Relaxed structures: Na2ZrSeO6

Biaxial strain was applied to Na2ZrSeO6 in the (0001) plane. Positive strain is tensile. Indices refer to the conventional cell of the ordered crystal (R-3). The atoms and the rest of the lattice relaxed, so that the only stress is the imposed one.

Na2ZrSeO6 (R-3), relaxed in HSE06 (VASP):
{"group": "R-3", "cell": {"a": 5.372, "c": 13.177}, "sites": [["Na", "6c", 0, 0, 0.2511], ["O", "18f", 0.0266, 0.4602, 0.2443], ["Se", "3b", 0, 0, 0.5], ["Zr", "3a", 0, 0, 0]]}

Na2ZrSeO6 (R-3), relaxed in PBEsol (VASP):
{"group": "R-3", "cell": {"a": 5.394, "c": 13.22}, "sites": [["Na", "6c", 0, 0, 0.2514], ["O", "18f", 0.0249, 0.4544, 0.245], ["Se", "3b", 0, 0, 0.5], ["Zr", "3a", 0, 0, 0]]}

Na2ZrSeO6 (R-3), relaxed in r2SCAN (VASP):
{"group": "R-3", "cell": {"a": 5.386, "c": 13.181}, "sites": [["Na", "6c", 0, 0, 0.2525], ["O", "18f", 0.0268, 0.5738, 0.2448], ["Se", "3b", 0, 0, 0.5], ["Zr", "3a", 0, 0, 0]]}

Na2ZrSeO6 (R-3), -2% biaxial strain in the (0001) plane, relaxed in HSE06 (VASP):
{"group": "R-3", "cell": {"a": 5.264, "c": 13.39}, "sites": [["Na", "6c", 0, 0, 0.2461], ["O", "18f", 0.0245, 0.4539, 0.2434], ["Se", "3b", 0, 0, 0.5], ["Zr", "3a", 0, 0, 0]]}

Na2ZrSeO6 (R-3), -2% biaxial strain in the (0001) plane, relaxed in PBEsol (VASP):
{"group": "R-3", "cell": {"a": 5.286, "c": 13.436}, "sites": [["Na", "6c", 0, 0, 0.2469], ["O", "18f", 0.0229, 0.4493, 0.244], ["Se", "3b", 0, 0, 0.5], ["Zr", "3a", 0, 0, 0]]}

Na2ZrSeO6 (R-3), -2% biaxial strain in the (0001) plane, relaxed in r2SCAN (VASP):
{"group": "R-3", "cell": {"a": 5.277, "c": 13.415}, "sites": [["Na", "6c", 0, 0, 0.2458], ["O", "18f", 0.0243, 0.4485, 0.2436], ["Se", "3b", 0, 0, 0.5], ["Zr", "3a", 0, 0, 0]]}

Na2ZrSeO6 (R-3), -1% biaxial strain in the (0001) plane, relaxed in HSE06 (VASP):
{"group": "R-3", "cell": {"a": 5.318, "c": 13.273}, "sites": [["Na", "6c", 0, 0, 0.2494], ["O", "18f", 0.0257, 0.4569, 0.2439], ["Se", "3b", 0, 0, 0.5], ["Zr", "3a", 0, 0, 0]]}

Na2ZrSeO6 (R-3), -1% biaxial strain in the (0001) plane, relaxed in PBEsol (VASP):
{"group": "R-3", "cell": {"a": 5.34, "c": 13.323}, "sites": [["Na", "6c", 0, 0, 0.2494], ["O", "18f", 0.024, 0.4517, 0.2446], ["Se", "3b", 0, 0, 0.5], ["Zr", "3a", 0, 0, 0]]}

Na2ZrSeO6 (R-3), -1% biaxial strain in the (0001) plane, relaxed in r2SCAN (VASP):
{"group": "R-3", "cell": {"a": 5.331, "c": 13.289}, "sites": [["Na", "6c", 0, 0, 0.2499], ["O", "18f", 0.0257, 0.5753, 0.2443], ["Se", "3b", 0, 0, 0.5], ["Zr", "3a", 0, 0, 0]]}

Na2ZrSeO6 (R-3), -1% biaxial strain in the (0001) plane, relaxed in MS1 (VASP):
{"group": "R-3", "cell": {"a": 5.35, "c": 13.394}, "sites": [["Na", "6c", 0, 0, 0.2456], ["O", "18f", 0.024, 0.5757, 0.2443], ["Se", "3b", 0, 0, 0.5], ["Zr", "3a", 0, 0, 0]]}

Na2ZrSeO6 (R-3), +1% biaxial strain in the (0001) plane, relaxed in HSE06 (VASP):
{"group": "R-3", "cell": {"a": 5.425, "c": 13.087}, "sites": [["Na", "6c", 0, 0, 0.2528], ["O", "18f", 0.0274, 0.5635, 0.2448], ["Se", "3b", 0, 0, 0.5], ["Zr", "3a", 0, 0, 0]]}

Na2ZrSeO6 (R-3), +1% biaxial strain in the (0001) plane, relaxed in PBEsol (VASP):
{"group": "R-3", "cell": {"a": 5.448, "c": 13.129}, "sites": [["Na", "6c", 0, 0, 0.2528], ["O", "18f", 0.0257, 0.5682, 0.2455], ["Se", "3b", 0, 0, 0.5], ["Zr", "3a", 0, 0, 0]]}

Na2ZrSeO6 (R-3), +1% biaxial strain in the (0001) plane, relaxed in r2SCAN (VASP):
{"group": "R-3", "cell": {"a": 5.439, "c": 13.096}, "sites": [["Na", "6c", 0, 0, 0.2528], ["O", "18f", 0.0275, 0.5715, 0.2452], ["Se", "3b", 0, 0, 0.5], ["Zr", "3a", 0, 0, 0]]}

Na2ZrSeO6 (R-3), +1% biaxial strain in the (0001) plane, relaxed in MS1 (VASP):
{"group": "R-3", "cell": {"a": 5.459, "c": 13.169}, "sites": [["Na", "6c", 0, 0, 0.2537], ["O", "18f", 0.0265, 0.5732, 0.2455], ["Se", "3b", 0, 0, 0.5], ["Zr", "3a", 0, 0, 0]]}

Na2ZrSeO6 (R-3), +2% biaxial strain in the (0001) plane, relaxed in HSE06 (VASP):
{"group": "R-3", "cell": {"a": 5.479, "c": 13.006}, "sites": [["Na", "6c", 0, 0, 0.2541], ["O", "18f", 0.0282, 0.5597, 0.2452], ["Se", "3b", 0, 0, 0.5], ["Zr", "3a", 0, 0, 0]]}

Na2ZrSeO6 (R-3), +2% biaxial strain in the (0001) plane, relaxed in PBEsol (VASP):
{"group": "R-3", "cell": {"a": 5.502, "c": 13.045}, "sites": [["Na", "6c", 0, 0, 0.254], ["O", "18f", 0.0264, 0.5652, 0.2459], ["Se", "3b", 0, 0, 0.5], ["Zr", "3a", 0, 0, 0]]}

Na2ZrSeO6 (R-3), +2% biaxial strain in the (0001) plane, relaxed in r2SCAN (VASP):
{"group": "R-3", "cell": {"a": 5.493, "c": 13.006}, "sites": [["Na", "6c", 0, 0, 0.2559], ["O", "18f", 0.0285, 0.5693, 0.2457], ["Se", "3b", 0, 0, 0.5], ["Zr", "3a", 0, 0, 0]]}

Na2ZrSeO6 (R-3), +2% biaxial strain in the (0001) plane, relaxed in MS1 (VASP):
{"group": "R-3", "cell": {"a": 5.513, "c": 13.085}, "sites": [["Na", "6c", 0, 0, 0.2544], ["O", "18f", 0.0271, 0.5709, 0.2459], ["Se", "3b", 0, 0, 0.5], ["Zr", "3a", 0, 0, 0]]}

Na2ZrSeO6 (R-3), +2% biaxial strain in the (0001) plane, other dimensions held, relaxed in HSE06 (VASP):
{"group": "R-3", "cell": {"a": 5.479, "c": 13.177}, "sites": [["Na", "6c", 0, 0, 0.253], ["O", "18f", 0.0273, 0.5557, 0.2447], ["Se", "3b", 0, 0, 0.5], ["Zr", "3a", 0, 0, 0]]}

Na2ZrSeO6 (R-3), +2% biaxial strain in the (0001) plane, other dimensions held, relaxed in PBEsol (VASP):
{"group": "R-3", "cell": {"a": 5.502, "c": 13.22}, "sites": [["Na", "6c", 0, 0, 0.2531], ["O", "18f", 0.0255, 0.5615, 0.2454], ["Se", "3b", 0, 0, 0.5], ["Zr", "3a", 0, 0, 0]]}

Na2ZrSeO6 (R-3), +2% biaxial strain in the (0001) plane, other dimensions held, relaxed in r2SCAN (VASP):
{"group": "R-3", "cell": {"a": 5.493, "c": 13.183}, "sites": [["Na", "6c", 0, 0, 0.2528], ["O", "18f", 0.0273, 0.565, 0.2451], ["Se", "3b", 0, 0, 0.5], ["Zr", "3a", 0, 0, 0]]}

Na2ZrSeO6 (R-3), +2% biaxial strain in the (0001) plane, other dimensions held, relaxed in MS1 (VASP):
{"group": "R-3", "cell": {"a": 5.513, "c": 13.264}, "sites": [["Na", "6c", 0, 0, 0.2537], ["O", "18f", 0.0262, 0.5674, 0.2455], ["Se", "3b", 0, 0, 0.5], ["Zr", "3a", 0, 0, 0]]}
